Relaxed structures: Fm-3m Pd(111) on Fd-3m ZnAl2S4(110)

11 cells of Pd(111) on 1 of ZnAl2S4(110), with [2-31] along [1-10]; the film is strained by +1.9% and −4.4% in the plane and +1.5% along its normal. The learned potential PET-MAD placed the film on the substrate, for up to three pairs of terminations. DFT then relaxed up to 6 Å on each side of the interface, with the rest of the substrate held and the rest of the film rigid, and the same atoms of each slab alone.

The interface (Al24Pd66S48Zn12), relaxed in r2SCAN+rVV10:
150
Lattice="7.0583 0 0 0 9.9819 0 0 0 48" pbc="T T F"
S 7.057 0.901 6.991
S 7.054 6.536 7.473
Al 7.054 8.889 7.779
Zn 7.057 2.343 8.802
S 1.841 3.848 8.979
S 5.213 3.845 8.978
Al 1.514 6.059 9.278
Al 5.539 6.056 9.276
S 1.697 8.528 9.261
S 5.356 8.527 9.259
Zn 3.528 9.706 9.638
Al 3.527 3.751 10.602
S 3.527 6.124 10.614
S 0 1.146 10.985
S 3.529 1.405 11.023
S 7.056 6.344 10.987
Al 0 8.763 11.023
S 1.934 3.66 12.615
S 5.12 3.66 12.615
Zn 3.529 7.4 12.602
Al 1.746 1.295 12.656
Al 5.314 1.297 12.655
S 1.674 8.834 12.695
S 5.381 8.836 12.695
Zn 7.057 4.832 12.786
S 0 1.156 14.288
S 3.529 1.339 14.288
Al 3.529 3.743 14.417
Al 0 8.734 14.417
S 3.529 6.147 14.547
S 0 6.33 14.547
Zn 3.529 0 16.182
Zn 0 2.495 16.182
S 1.894 3.835 16.182
S 5.164 3.835 16.182
Al 1.765 6.239 16.182
Al 5.294 6.239 16.182
S 1.635 8.642 16.182
S 5.423 8.642 16.182
S 3.529 6.147 17.817
S 0 6.33 17.817
Al 3.529 3.743 17.947
Al 0 8.734 17.947
S 0 1.156 18.076
S 3.529 1.339 18.076
Al 1.765 1.248 19.711
Al 5.294 1.248 19.711
S 1.894 3.651 19.711
S 5.164 3.651 19.711
Zn 0 4.991 19.711
Zn 3.529 7.486 19.711
S 1.635 8.826 19.711
S 5.423 8.826 19.711
S 0 1.156 21.346
S 3.529 1.339 21.346
Al 3.529 3.743 21.476
Al 0 8.734 21.476
S 3.529 6.147 21.605
S 0 6.33 21.605
Zn 0.024 2.48 23.238
S 5.194 3.827 23.172
S 1.879 3.852 23.174
Zn 3.53 9.887 23.156
Al 5.313 6.249 23.268
Al 1.743 6.256 23.27
S 1.611 8.628 23.281
S 5.452 8.636 23.299
Al 3.547 3.711 24.85
S 3.531 6.154 24.852
S 3.418 1.303 25.004
S 7.052 6.296 25.012
S 0.025 1.091 25.123
Al 0.027 8.635 25.158
Al 5.195 1.253 26.469
S 1.794 3.643 26.494
S 5.278 3.576 26.518
Zn 3.655 7.726 26.581
Al 1.701 1.214 26.778
S 1.684 8.797 26.914
S 5.512 9.014 26.967
Zn 0.148 5.152 27.363
Al 3.506 3.976 27.935
S 4.531 6.134 28.184
S 3.58 1.401 28.251
Pd 0.714 1.032 29.16
Pd 1.31 8.26 29.206
Pd 6.496 6.415 29.439
Pd 5.845 9.135 29.421
Pd 2.015 5.487 29.451
Pd 0.083 3.721 29.656
Pd 5.303 1.856 29.77
Pd 2.584 2.785 29.872
Pd 3.785 7.412 29.868
Pd 3.193 9.962 29.939
Pd 4.602 4.556 29.984
Pd 0.442 9.451 31.642
Pd 1.047 6.769 31.679
Pd 6.888 2.159 31.896
Pd 5.565 7.633 31.911
Pd 4.952 0.316 32.009
Pd 1.711 4.032 31.99
Pd 6.246 4.945 32.037
Pd 2.33 1.269 32.112
Pd 4.314 3.051 32.105
Pd 3.586 5.847 32.093
Pd 2.939 8.537 32.087
Pd 0.093 7.938 34.121
Pd 6.527 0.648 34.191
Pd 0.741 5.242 34.234
Pd 3.952 1.545 34.293
Pd 1.366 2.504 34.264
Pd 5.895 3.386 34.268
Pd 3.301 4.291 34.28
Pd 5.224 6.129 34.264
Pd 2.621 7.024 34.273
Pd 4.575 8.812 34.267
Pd 1.98 9.738 34.283
Pd 3.57 0.048 36.514
Pd 1.004 0.956 36.514
Pd 5.495 1.863 36.514
Pd 2.929 2.77 36.514
Pd 0.362 3.678 36.514
Pd 4.854 4.585 36.514
Pd 2.287 5.493 36.514
Pd 6.779 6.4 36.514
Pd 4.212 7.308 36.514
Pd 1.645 8.215 36.514
Pd 6.137 9.123 36.514
Pd 5.163 0.334 38.766
Pd 2.596 1.242 38.766
Pd 0.03 2.149 38.766
Pd 4.521 3.056 38.766
Pd 1.955 3.964 38.766
Pd 6.446 4.871 38.766
Pd 3.879 5.779 38.766
Pd 1.313 6.686 38.766
Pd 5.804 7.594 38.766
Pd 3.238 8.501 38.766
Pd 0.671 9.409 38.766
Pd 6.769 0.608 41.047
Pd 4.203 1.515 41.047
Pd 1.636 2.422 41.047
Pd 6.128 3.33 41.047
Pd 3.561 4.237 41.047
Pd 0.995 5.145 41.047
Pd 5.486 6.052 41.047
Pd 2.92 6.96 41.047
Pd 0.353 7.867 41.047
Pd 4.845 8.774 41.047
Pd 2.278 9.682 41.047

The strained slab of Fm-3m Pd(111) alone (Pd66), relaxed in r2SCAN+rVV10:
66
Lattice="7.0583 0 0 0 9.9819 0 0 0 25.6" pbc="T T F"
Pd 3.304 0.085 7.139
Pd 0.738 0.994 7.141
Pd 5.228 1.901 7.14
Pd 2.663 2.809 7.139
Pd 0.097 3.714 7.14
Pd 4.588 4.623 7.139
Pd 2.019 5.531 7.139
Pd 6.513 6.438 7.138
Pd 3.946 7.344 7.139
Pd 1.379 8.253 7.139
Pd 5.871 9.159 7.141
Pd 4.915 0.371 9.422
Pd 2.348 1.28 9.422
Pd 6.839 2.187 9.423
Pd 4.271 3.095 9.423
Pd 1.704 4.003 9.421
Pd 6.196 4.909 9.422
Pd 3.63 5.816 9.421
Pd 1.065 6.723 9.421
Pd 5.556 7.63 9.422
Pd 2.99 8.54 9.421
Pd 0.423 9.446 9.423
Pd 6.511 0.662 11.675
Pd 3.943 1.569 11.675
Pd 1.377 2.478 11.675
Pd 5.867 3.384 11.675
Pd 3.301 4.293 11.675
Pd 0.735 5.2 11.674
Pd 5.227 6.106 11.675
Pd 2.66 7.014 11.674
Pd 0.094 7.921 11.675
Pd 4.585 8.829 11.675
Pd 2.019 9.736 11.675
Pd 3.606 0.046 13.928
Pd 1.039 0.953 13.928
Pd 5.531 1.861 13.928
Pd 2.964 2.768 13.928
Pd 0.398 3.676 13.928
Pd 4.889 4.583 13.928
Pd 2.323 5.49 13.928
Pd 6.814 6.398 13.928
Pd 4.248 7.305 13.928
Pd 1.681 8.213 13.928
Pd 6.173 9.12 13.928
Pd 5.198 0.332 16.18
Pd 2.632 1.24 16.18
Pd 0.065 2.147 16.18
Pd 4.557 3.054 16.18
Pd 1.99 3.962 16.18
Pd 6.482 4.869 16.18
Pd 3.915 5.777 16.18
Pd 1.348 6.684 16.18
Pd 5.84 7.592 16.18
Pd 3.273 8.499 16.18
Pd 0.707 9.406 16.18
Pd 6.805 0.605 18.462
Pd 4.238 1.513 18.462
Pd 1.672 2.42 18.462
Pd 6.163 3.328 18.462
Pd 3.597 4.235 18.462
Pd 1.03 5.142 18.462
Pd 5.522 6.05 18.462
Pd 2.955 6.957 18.462
Pd 0.388 7.865 18.462
Pd 4.88 8.772 18.462
Pd 2.313 9.68 18.462
